Relaxed structures from a DFT study of an O vacancy near the interface of monoclinic HfO2(001) on amorphous SiO2

They can include metastable forms and reference structures, such as a clean host or a free molecule. Learned potentials proposed many of the starting structures, and made any amorphous part.

A reaction's end (HHf50O177Si39, charge +1), relaxed in r2SCAN:
267
Lattice="11.4649 0 0 0.1224 11.5557 0 0 0 26.6217" pbc="T T T"
O 10.488 1.844 0.104
O 0.536 4.084 0.05
O 2.883 8.646 0.088
O 7.938 8.839 0.111
O 3.443 11.321 0.087
O 1.181 6.734 0.209
O 6.143 4.162 0.299
O 2.779 2.296 0.51
O 9.647 5.299 0.536
O 0.589 9.311 0.511
O 7.45 0.255 0.624
Hf 5.678 11.403 0.668
O 5.466 7.009 0.753
Hf 3.554 6.782 0.934
Hf 9.995 9.02 0.972
Hf 0.778 2.238 1.216
Hf 7.752 4.499 1.234
Hf 9.123 0.792 1.397
Hf 4.716 3.194 1.375
Hf 2.403 10.101 1.544
Hf 0.132 5.587 1.579
O 3.602 4.905 1.75
Hf 6.824 7.996 1.674
O 1.184 0.315 1.775
O 8.302 2.695 1.808
O 5.846 9.732 1.886
O 10.632 7.36 2.007
O 5.469 1.455 2.364
O 10.129 10.696 2.404
O 0.91 3.777 2.544
O 7.749 6.17 2.466
O 3.286 8.357 2.567
O 10.811 1.755 2.742
O 8.613 8.677 2.725
O 6.292 4.033 2.822
O 1.665 6.278 2.833
O 3.85 10.972 2.779
O 3.539 2.86 3.23
O 10.327 5.122 3.24
O 8.141 0.566 3.288
O 1.246 9.741 3.278
O 5.889 7.588 3.5
Hf 0.209 0.006 3.649
Hf 7.14 2.301 3.675
Hf 2.618 4.625 3.69
Hf 9.493 6.975 3.706
Hf 4.832 9.355 3.74
Hf 3.972 1.06 4.018
Hf 10.857 3.359 4.149
Hf 1.768 7.938 4.124
Hf 8.665 10.308 4.092
Hf 6.317 5.695 4.166
O 1.933 0.799 4.406
O 8.852 3.045 4.51
O 4.318 5.405 4.474
O 6.65 10.042 4.456
O 11.222 7.566 4.571
O 5.863 1.318 5.037
O 1.306 3.642 5.105
O 8.22 5.932 5.126
O 10.545 10.553 5.053
O 3.644 8.252 5.162
O 11.144 1.472 5.343
O 4.365 10.729 5.35
O 6.596 3.785 5.386
O 2.057 6.082 5.425
O 8.941 8.391 5.378
O 3.593 2.05 5.906
O 1.361 8.971 5.936
O 8.277 11.302 5.938
O 10.497 4.383 5.974
O 5.956 6.594 6.062
Hf 1.59 1.746 6.274
Hf 8.477 4.062 6.341
Hf 10.845 8.627 6.338
Hf 6.276 10.966 6.289
Hf 3.926 6.369 6.366
Hf 9.898 0.425 6.704
Hf 5.321 2.747 6.7
Hf 3.104 9.664 6.736
Hf 0.771 5.069 6.782
Hf 7.699 7.351 6.785
O 2.119 11.451 7.039
O 8.963 2.243 7.14
O 4.364 4.535 7.13
O 6.703 9.122 7.098
O 11.306 6.856 7.241
O 6.214 1.056 7.664
O 1.651 3.36 7.721
O 10.876 10.288 7.652
O 8.578 5.654 7.79
O 3.999 7.967 7.77
O 4.775 10.531 7.933
O 0.091 1.313 7.961
O 7.01 3.636 7.998
O 2.449 5.927 8.048
O 9.347 8.203 8.037
O 8.834 0.1 8.539
O 4.275 2.434 8.537
O 2.014 9.318 8.533
O 11.153 4.71 8.655
O 6.669 7.039 8.701
Hf 7.901 1.879 8.901
Hf 3.334 4.21 8.939
Hf 5.663 8.811 8.935
Hf 1.075 11.127 8.871
Hf 10.224 6.521 9.065
Hf 4.691 0.6 9.279
Hf 0.15 2.892 9.37
Hf 7.102 5.204 9.428
Hf 2.493 7.57 9.436
Hf 9.379 9.841 9.353
O 2.688 0.278 9.661
O 7.386 9.559 9.715
O 9.636 2.473 9.886
O 5.091 4.903 9.862
O 0.528 7.102 9.916
O 11.266 10.127 10.215
O 6.572 0.839 10.261
O 2.012 3.213 10.315
O 4.426 7.725 10.4
O 7.316 3.294 10.541
O 8.951 5.401 10.453
O 5.117 10.224 10.512
O 0.445 1.008 10.56
O 2.829 5.591 10.638
O 9.683 7.933 10.725
O 4.292 1.627 11.073
O 8.96 10.951 11.149
O 2.11 8.779 11.152
O 11.263 3.902 11.354
Hf 2.302 1.183 11.538
O 6.698 6.107 11.543
Hf 9.189 3.616 11.606
Hf 4.717 5.905 11.64
Hf 7.043 10.473 11.588
Hf 0.114 8.252 11.694
Hf 6.104 2.195 11.798
Hf 10.744 11.524 11.845
Hf 1.6 4.59 11.927
Hf 3.868 9.43 11.913
Hf 8.39 7.046 12.336
O 7.485 8.748 12.348
O 3.001 11.099 12.32
O 4.967 3.853 12.506
O 1.4 6.771 12.594
O 10.988 9.814 12.713
O 9.619 1.651 12.799
O 7.182 0.671 12.877
O 2.479 2.896 12.852
O 7.586 3.072 13.049
O 3.98 7.634 13
O 10.474 7.054 13.139
O 5.442 10.491 13.083
O 0.696 0.646 13.153
O 9.389 4.85 13.167
O 3.187 5.32 13.313
O 4.727 1.576 13.598
Si 3.949 3.089 13.557
H 0.375 4.853 13.633
Si 2.677 6.839 13.6
Si 8.228 1.701 13.651
Si 10.567 5.617 13.937
Si 5.01 0.031 14.243
O 8.121 6.906 14.329
O 1.588 9.806 14.265
Si 0.83 11.278 14.474
O 10.777 11.03 15.043
O 3.828 3.464 15.078
O 2.253 7.379 15.065
O 3.91 10.991 15.073
O 8.187 1.666 15.271
O 6.119 0.24 15.383
O 10.63 5.394 15.532
Si 1.58 8.785 15.542
O 8.939 9.119 15.534
O 1.522 0.398 15.72
Si 8.246 7.648 15.742
O 11.49 8.634 15.93
Si 10.329 9.784 15.996
Si 6.875 1.373 16.239
Si 2.9 11.101 16.317
O 5.983 2.729 16.415
O 6.793 7.801 16.403
Si 4.587 3.567 16.492
O 4.764 5.152 16.732
O 2.419 9.579 16.692
O 9.091 6.856 16.905
Si 10.345 5.865 17.079
O 3.534 2.968 17.547
O 10.226 10.341 17.489
O 3.443 0.31 17.558
O 0.198 6.625 17.613
O 4.595 7.702 17.635
O 7.197 0.771 17.7
Si 6.111 8.297 17.769
O 6.356 9.883 17.835
Si 4.228 6.139 17.909
O 2.651 5.983 18.122
O 10.089 4.688 18.199
Si 3.096 1.67 18.388
O 1.519 1.664 18.699
Si 7.042 11.061 18.712
Si 1.256 6.382 18.809
Si 10.078 10.576 19.07
O 5.026 5.635 19.218
O 6.684 7.682 19.17
O 8.48 10.675 19.373
O 10.753 0.361 19.469
O 3.999 1.707 19.706
Si 10.754 4.382 19.69
O 0.696 5.186 19.739
O 1.416 7.724 19.669
Si 0.404 1.455 19.862
O 10.785 9.357 19.877
O 5.946 11.342 19.864
O 11.049 2.832 19.978
Si 6.173 6.416 20.04
O 7.417 5.444 20.317
Si 0.76 8.928 20.499
O 1.834 10.152 20.464
Si 4.846 0.763 20.698
O 9.824 4.862 20.925
O 1.205 1.018 21.224
O 5.886 1.69 21.503
O 5.478 6.803 21.462
Si 8.356 5.005 21.557
Si 2.216 11.252 21.609
O 3.825 11.547 21.585
O 5.241 4.174 21.965
O 7.774 3.586 22.15
O 0.553 8.497 22.051
Si 6.272 2.986 22.365
Si 5.046 5.679 22.546
O 8.316 6.18 22.7
O 1.726 10.617 23.042
O 3.554 5.809 23.088
Si 0.753 9.338 23.416
O 6.01 5.809 23.841
O 6.065 2.468 23.896
Si 7.398 6.588 23.992
O 10.783 9.812 23.967
O 10.117 0.702 24.331
O 7.114 8.151 24.257
O 11.236 2.986 24.411
O 1.71 4.681 24.357
Si 3.224 5.171 24.548
O 8.278 10.403 24.498
O 3.529 1.427 24.582
O 1.339 8.395 24.593
O 10.71 5.501 24.759
Si 9.804 10.765 24.805
Si 4.811 2.425 24.892
O 4.142 3.884 24.935
Si 0.334 4.359 25.06
Si 11.085 1.613 25.202
O 8.139 6.013 25.323
Si 7.272 9.402 25.29
O 1.12 1.069 25.671
O 3.458 6.225 25.695
O 5.939 10.189 25.714
Si 9.685 6.21 25.781
Si 2.756 1.091 25.97
O 10.138 7.722 26.009
Si 1.382 8.216 26.191
O 5.217 1.824 26.366
O 9.969 10.771 26.427

A reaction's end (HHf50O177Si39, charge +1), relaxed in r2SCAN:
267
Lattice="11.4649 0 0 0.1224 11.5557 0 0 0 26.6217" pbc="T T T"
O 10.496 1.833 0.107
O 0.542 4.08 0.057
O 2.885 8.646 0.085
O 7.938 8.822 0.101
O 3.45 11.323 0.09
O 1.19 6.733 0.222
O 6.15 4.164 0.313
O 2.787 2.297 0.512
O 9.646 5.298 0.528
O 0.59 9.308 0.513
O 7.456 0.245 0.625
O 5.466 7.007 0.746
Hf 5.685 11.392 0.653
Hf 3.554 6.78 0.928
Hf 9.993 9.017 0.967
Hf 0.784 2.236 1.221
Hf 7.76 4.496 1.244
Hf 9.124 0.791 1.4
Hf 4.718 3.191 1.379
Hf 2.402 10.097 1.544
Hf 0.129 5.584 1.584
Hf 6.817 7.996 1.671
O 1.184 0.313 1.778
O 8.303 2.691 1.818
O 3.603 4.907 1.76
O 5.836 9.729 1.884
O 10.627 7.356 2.009
O 5.465 1.452 2.369
O 10.125 10.696 2.404
O 7.743 6.172 2.467
O 0.903 3.774 2.551
O 3.276 8.35 2.568
O 10.81 1.754 2.746
O 8.606 8.679 2.717
O 6.29 4.028 2.835
O 3.839 10.966 2.79
O 1.651 6.268 2.854
O 3.529 2.855 3.229
O 10.312 5.116 3.237
O 8.137 0.566 3.291
O 1.236 9.737 3.276
O 5.88 7.583 3.499
Hf 0.202 0.002 3.648
Hf 7.133 2.297 3.686
Hf 2.612 4.619 3.7
Hf 9.482 6.974 3.701
Hf 4.822 9.351 3.745
Hf 3.969 1.057 4.019
Hf 1.76 7.937 4.129
Hf 8.652 10.306 4.089
Hf 10.847 3.359 4.156
Hf 6.303 5.693 4.172
O 1.926 0.797 4.41
O 8.842 3.046 4.524
O 4.306 5.393 4.495
O 6.637 10.048 4.455
O 11.211 7.562 4.575
O 5.853 1.32 5.044
O 1.295 3.643 5.115
O 8.205 5.935 5.127
O 10.531 10.552 5.054
O 3.634 8.25 5.167
O 11.134 1.471 5.346
O 6.584 3.788 5.407
O 8.924 8.395 5.361
O 4.354 10.727 5.356
O 2.047 6.085 5.453
O 3.584 2.057 5.909
O 1.347 8.986 5.928
O 8.262 11.304 5.939
O 10.488 4.397 5.98
O 5.939 6.59 6.067
Hf 1.585 1.739 6.268
Hf 10.83 8.645 6.323
Hf 6.258 10.976 6.293
Hf 8.465 4.071 6.354
Hf 3.915 6.359 6.391
Hf 9.879 0.428 6.707
Hf 5.299 2.762 6.722
Hf 3.092 9.656 6.741
Hf 0.759 5.075 6.8
Hf 7.678 7.364 6.774
O 2.119 11.45 7.046
O 6.672 9.126 7.09
O 8.959 2.255 7.155
O 4.338 4.537 7.168
O 11.312 6.882 7.253
O 6.191 1.066 7.675
O 1.628 3.352 7.734
O 10.863 10.294 7.656
O 8.566 5.677 7.789
O 3.981 7.962 7.783
O 4.754 10.538 7.945
O 0.082 1.298 7.952
O 7.006 3.647 8.024
O 9.323 8.232 7.997
O 2.429 5.912 8.096
O 8.821 0.116 8.54
O 1.987 9.305 8.529
O 4.246 2.442 8.558
O 11.128 4.719 8.667
O 6.659 7.052 8.703
Hf 7.893 1.886 8.915
Hf 5.648 8.822 8.942
Hf 1.074 11.118 8.873
Hf 3.303 4.213 9.01
Hf 10.198 6.574 9.029
Hf 4.675 0.606 9.289
Hf 0.155 2.868 9.319
Hf 7.087 5.23 9.447
Hf 9.371 9.845 9.357
Hf 2.482 7.564 9.47
O 2.664 0.292 9.68
O 7.37 9.585 9.698
O 9.61 2.497 9.914
O 5.062 4.927 9.877
O 0.517 7.057 9.966
O 11.259 10.163 10.223
O 6.55 0.856 10.274
O 1.95 3.235 10.366
O 4.424 7.737 10.412
O 8.978 5.404 10.453
O 5.107 10.24 10.522
O 0.415 1.053 10.571
O 7.26 3.312 10.579
O 9.682 7.982 10.648
O 2.812 5.633 10.733
H 10.903 4.852 10.862
O 4.26 1.656 11.081
O 2.107 8.819 11.137
O 8.949 10.972 11.146
O 11.214 4.015 11.25
Hf 2.272 1.225 11.549
O 6.709 6.082 11.515
Hf 7.047 10.45 11.601
Hf 9.051 3.57 11.662
Hf 4.722 5.937 11.665
Hf 0.109 8.264 11.71
Hf 6.06 2.174 11.823
Hf 10.731 11.528 11.847
Hf 3.853 9.466 11.92
Hf 1.631 4.682 12.155
Hf 8.433 7.004 12.342
O 7.522 8.733 12.312
O 2.997 11.144 12.334
O 4.947 3.862 12.539
O 1.476 6.926 12.698
O 10.978 9.829 12.728
O 9.589 1.681 12.797
O 7.18 0.657 12.897
O 2.477 2.922 12.92
O 10.479 7.003 13.012
O 4.053 7.687 13.025
O 7.534 3.058 13.1
O 9.444 4.827 13.119
O 5.448 10.494 13.098
O 0.67 0.67 13.161
O 3.217 5.391 13.412
O 4.74 1.573 13.608
Si 3.963 3.077 13.603
Si 8.209 1.688 13.682
Si 10.864 5.462 13.728
Si 2.755 6.936 13.688
Si 5.028 0.028 14.263
O 8.038 6.88 14.273
O 1.603 9.85 14.3
Si 0.831 11.314 14.495
O 3.838 3.438 15.124
O 3.917 11.006 15.084
O 10.792 11.036 15.084
O 2.386 7.479 15.16
O 8.203 1.658 15.297
O 6.125 0.26 15.409
O 10.793 5.314 15.378
O 9.004 9.037 15.451
Si 1.627 8.851 15.598
O 1.542 0.474 15.709
Si 8.289 7.579 15.689
O 11.544 8.653 15.973
Si 10.338 9.752 15.991
Si 6.886 1.391 16.268
Si 2.916 11.185 16.328
O 6.016 2.762 16.431
O 6.885 7.78 16.44
Si 4.628 3.612 16.517
O 4.802 5.205 16.689
O 9.166 6.723 16.764
O 2.42 9.685 16.752
Si 10.445 5.755 16.913
O 3.5 0.419 17.529
O 0.245 6.562 17.516
O 10.122 10.271 17.486
O 3.6 3.066 17.623
O 4.648 7.745 17.613
O 7.203 0.799 17.732
Si 6.174 8.309 17.773
O 6.429 9.894 17.828
Si 4.259 6.186 17.873
O 10.17 4.599 18.071
O 2.687 6.03 18.092
Si 3.139 1.742 18.41
O 1.558 1.713 18.689
Si 1.261 6.364 18.747
Si 7.06 11.079 18.733
Si 10.073 10.575 19.062
O 5.04 5.66 19.183
O 6.707 7.703 19.193
O 10.808 0.347 19.367
O 8.492 10.731 19.425
Si 10.77 4.351 19.597
O 1.358 7.705 19.624
O 4.015 1.728 19.744
O 0.716 5.153 19.668
Si 0.424 1.45 19.823
O 10.773 9.371 19.895
O 5.932 11.331 19.859
O 11.048 2.809 19.958
Si 6.179 6.421 20.029
O 7.402 5.422 20.29
Si 0.749 8.906 20.487
O 1.845 10.112 20.455
Si 4.851 0.752 20.713
O 9.817 4.857 20.813
O 1.204 0.986 21.189
O 5.904 1.656 21.53
Si 8.373 4.988 21.504
O 5.477 6.788 21.452
Si 2.215 11.224 21.59
O 3.823 11.526 21.582
O 5.258 4.151 21.957
O 0.556 8.471 22.042
O 7.797 3.571 22.118
Si 6.298 2.972 22.361
Si 5.062 5.657 22.534
O 8.341 6.162 22.654
O 1.719 10.6 23.027
O 3.572 5.786 23.087
Si 0.751 9.319 23.404
O 6.039 5.796 23.818
O 6.094 2.475 23.904
Si 7.429 6.576 23.951
O 10.78 9.797 23.956
O 7.14 8.14 24.23
O 10.132 0.691 24.33
O 11.232 2.983 24.419
O 1.734 4.645 24.364
Si 3.242 5.156 24.549
O 8.283 10.399 24.495
O 3.55 1.429 24.586
O 1.337 8.386 24.591
O 10.745 5.509 24.762
Si 9.811 10.755 24.799
Si 4.836 2.423 24.896
O 4.17 3.883 24.951
Si 0.35 4.35 25.064
Si 11.093 1.607 25.203
O 8.169 6.003 25.282
Si 7.28 9.384 25.274
O 1.132 1.072 25.669
O 3.458 6.221 25.69
O 5.947 10.172 25.705
Si 9.7 6.207 25.77
Si 2.767 1.095 25.97
O 10.149 7.718 26.009
Si 1.383 8.212 26.19
O 5.234 1.82 26.371
O 9.973 10.761 26.422

A reaction's end (HHf50O177Si39, charge +1), relaxed in HSE06:
267
Lattice="11.4649 0 0 0.1224 11.5557 0 0 0 26.6217" pbc="T T T"
O 10.498 1.838 0.111
O 0.533 4.085 0.056
O 2.884 8.648 0.092
O 7.945 8.835 0.103
O 3.452 11.328 0.096
O 1.194 6.738 0.223
O 6.154 4.152 0.313
O 2.786 2.301 0.517
O 9.638 5.3 0.529
O 0.593 9.309 0.515
O 7.458 0.263 0.624
Hf 5.693 11.405 0.657
O 5.467 7.016 0.755
Hf 3.556 6.787 0.931
Hf 10.002 9.019 0.969
Hf 0.787 2.238 1.22
Hf 7.756 4.495 1.247
Hf 9.127 0.795 1.405
Hf 4.721 3.197 1.384
Hf 0.129 5.591 1.583
Hf 2.406 10.103 1.55
Hf 6.823 8.003 1.672
O 1.193 0.318 1.784
O 8.309 2.693 1.821
O 3.611 4.912 1.762
O 5.846 9.737 1.885
O 10.63 7.359 2.012
O 5.468 1.46 2.367
O 10.127 10.698 2.406
O 0.906 3.782 2.546
O 7.746 6.175 2.469
O 3.281 8.359 2.57
O 10.822 1.753 2.743
O 8.616 8.677 2.721
O 6.303 4.031 2.829
O 1.662 6.274 2.84
O 3.848 10.967 2.791
O 3.538 2.86 3.227
O 10.323 5.121 3.235
O 8.144 0.565 3.288
O 1.247 9.743 3.277
O 5.889 7.589 3.492
Hf 0.212 0.004 3.65
Hf 7.143 2.297 3.678
Hf 2.62 4.625 3.689
Hf 9.492 6.974 3.705
Hf 4.832 9.353 3.739
Hf 3.969 1.06 4.021
Hf 1.764 7.937 4.127
Hf 8.664 10.307 4.095
Hf 10.856 3.359 4.152
Hf 6.315 5.699 4.169
O 1.933 0.801 4.413
O 8.854 3.044 4.516
O 4.318 5.404 4.481
O 6.651 10.041 4.46
O 11.221 7.568 4.575
O 5.859 1.322 5.039
O 1.301 3.645 5.107
O 8.214 5.937 5.127
O 10.541 10.558 5.054
O 3.638 8.257 5.162
O 11.149 1.473 5.343
O 6.602 3.785 5.386
O 2.062 6.081 5.425
O 8.946 8.391 5.376
O 4.373 10.726 5.352
O 3.594 2.054 5.901
O 1.361 8.973 5.934
O 8.278 11.306 5.933
O 10.497 4.388 5.968
O 5.956 6.602 6.054
Hf 1.594 1.75 6.272
Hf 8.481 4.064 6.338
Hf 10.848 8.631 6.336
Hf 6.279 10.97 6.287
Hf 3.929 6.373 6.362
Hf 9.897 0.43 6.705
Hf 5.321 2.753 6.7
Hf 3.103 9.67 6.737
Hf 0.77 5.074 6.783
Hf 7.698 7.357 6.786
O 2.119 11.454 7.041
O 8.964 2.246 7.144
O 4.366 4.54 7.133
O 6.706 9.128 7.103
O 11.306 6.86 7.244
O 6.209 1.061 7.664
O 1.648 3.366 7.721
O 10.871 10.293 7.652
O 8.572 5.661 7.786
O 3.993 7.973 7.768
O 4.779 10.533 7.932
O 0.096 1.314 7.96
O 7.016 3.636 7.993
O 2.453 5.927 8.044
O 9.351 8.205 8.036
O 8.831 0.102 8.533
O 4.275 2.437 8.529
O 2.015 9.323 8.53
O 11.152 4.713 8.646
O 6.666 7.042 8.691
Hf 7.899 1.879 8.896
Hf 3.335 4.21 8.933
Hf 5.664 8.813 8.93
Hf 1.075 11.129 8.867
Hf 10.224 6.52 9.06
Hf 4.688 0.603 9.277
Hf 0.147 2.894 9.369
Hf 7.1 5.207 9.423
Hf 2.488 7.571 9.433
Hf 9.375 9.845 9.353
O 2.686 0.288 9.657
O 7.384 9.561 9.719
O 9.636 2.474 9.884
O 5.091 4.907 9.859
O 0.526 7.103 9.918
O 11.259 10.139 10.21
O 6.565 0.848 10.261
O 2.006 3.222 10.312
O 8.947 5.399 10.438
O 4.419 7.734 10.395
O 7.32 3.296 10.532
O 5.119 10.225 10.51
O 0.449 1.012 10.561
O 2.832 5.593 10.633
O 9.687 7.928 10.726
O 4.289 1.638 11.062
O 2.107 8.771 11.148
O 8.961 10.951 11.147
O 11.261 3.906 11.346
Hf 2.308 1.19 11.532
O 6.699 6.119 11.532
Hf 9.189 3.619 11.595
Hf 4.718 5.914 11.627
Hf 7.044 10.476 11.587
Hf 0.113 8.251 11.693
Hf 6.099 2.206 11.793
Hf 10.746 11.525 11.843
Hf 1.597 4.595 11.92
Hf 3.863 9.434 11.906
Hf 8.385 7.054 12.343
O 2.99 11.099 12.303
O 7.481 8.754 12.352
O 4.968 3.867 12.5
O 1.396 6.761 12.594
O 11 9.818 12.706
O 9.612 1.65 12.796
O 2.481 2.905 12.847
O 7.173 0.681 12.873
O 7.59 3.075 13.034
O 3.973 7.63 12.985
O 9.374 4.869 13.147
O 10.472 7.058 13.145
O 5.433 10.505 13.078
O 0.685 0.639 13.162
O 3.186 5.316 13.305
Si 3.948 3.113 13.55
O 4.73 1.599 13.58
Si 8.222 1.706 13.644
H 0.36 4.85 13.625
Si 2.677 6.835 13.592
Si 10.554 5.616 13.93
Si 5.008 0.056 14.228
O 8.115 6.906 14.334
O 1.588 9.803 14.266
Si 0.813 11.262 14.475
O 3.843 3.474 15.074
O 2.264 7.382 15.052
O 3.895 11.049 15.055
O 10.768 11.001 15.052
O 8.177 1.679 15.262
O 6.112 0.258 15.371
O 10.62 5.367 15.519
Si 1.603 8.787 15.541
O 8.968 9.076 15.57
O 1.493 0.381 15.729
Si 8.248 7.621 15.757
O 11.526 8.635 15.964
Si 10.346 9.762 16.021
Si 6.872 1.381 16.234
Si 2.894 11.113 16.305
O 5.983 2.735 16.426
O 6.8 7.799 16.419
Si 4.587 3.569 16.496
O 4.754 5.151 16.746
O 2.462 9.578 16.672
O 9.071 6.793 16.906
Si 10.334 5.815 17.071
O 3.529 2.962 17.538
O 10.236 10.325 17.509
O 3.421 0.315 17.555
O 0.182 6.581 17.604
O 4.598 7.697 17.64
O 7.195 0.764 17.687
Si 6.111 8.292 17.78
Si 4.218 6.141 17.917
O 6.357 9.876 17.851
O 2.641 5.995 18.13
O 10.092 4.636 18.189
Si 3.086 1.672 18.386
O 1.514 1.677 18.707
Si 7.043 11.065 18.71
Si 1.234 6.367 18.806
Si 10.076 10.579 19.083
O 5.009 5.637 19.227
O 6.677 7.674 19.178
O 8.479 10.689 19.372
O 10.754 0.362 19.466
O 3.993 1.702 19.699
Si 10.748 4.359 19.687
O 0.685 5.168 19.735
O 1.365 7.71 19.664
Si 0.405 1.448 19.869
O 10.768 9.368 19.911
O 5.953 11.357 19.859
O 11.049 2.819 20.005
Si 6.16 6.411 20.043
O 7.396 5.43 20.312
Si 0.742 8.915 20.511
O 1.831 10.123 20.468
Si 4.841 0.763 20.692
O 9.805 4.852 20.904
O 1.208 0.991 21.22
O 5.865 1.694 21.506
Si 8.343 4.996 21.545
O 5.468 6.803 21.462
Si 2.22 11.227 21.602
O 3.824 11.53 21.567
O 5.242 4.178 21.978
O 7.767 3.579 22.143
O 0.549 8.482 22.061
Si 6.266 2.984 22.366
Si 5.045 5.683 22.551
O 8.31 6.176 22.678
O 1.736 10.597 23.036
O 3.554 5.807 23.093
Si 0.758 9.329 23.419
O 6.013 5.832 23.837
O 6.064 2.462 23.896
Si 7.407 6.598 23.973
O 10.793 9.816 23.968
O 7.133 8.161 24.242
O 10.135 0.701 24.339
O 11.239 2.984 24.421
O 1.717 4.668 24.364
O 8.292 10.405 24.494
O 3.532 1.43 24.589
Si 3.227 5.166 24.551
O 1.341 8.396 24.601
O 10.723 5.5 24.764
Si 9.815 10.766 24.805
Si 4.813 2.425 24.894
O 4.15 3.885 24.933
Si 0.34 4.355 25.066
Si 11.095 1.614 25.212
O 8.156 6.023 25.295
Si 7.286 9.403 25.283
O 1.132 1.084 25.687
O 3.456 6.216 25.699
O 5.956 10.19 25.709
Si 9.69 6.208 25.775
Si 2.769 1.099 25.982
O 10.151 7.713 26.019
Si 1.385 8.216 26.197
O 5.213 1.825 26.368
O 9.973 10.765 26.426
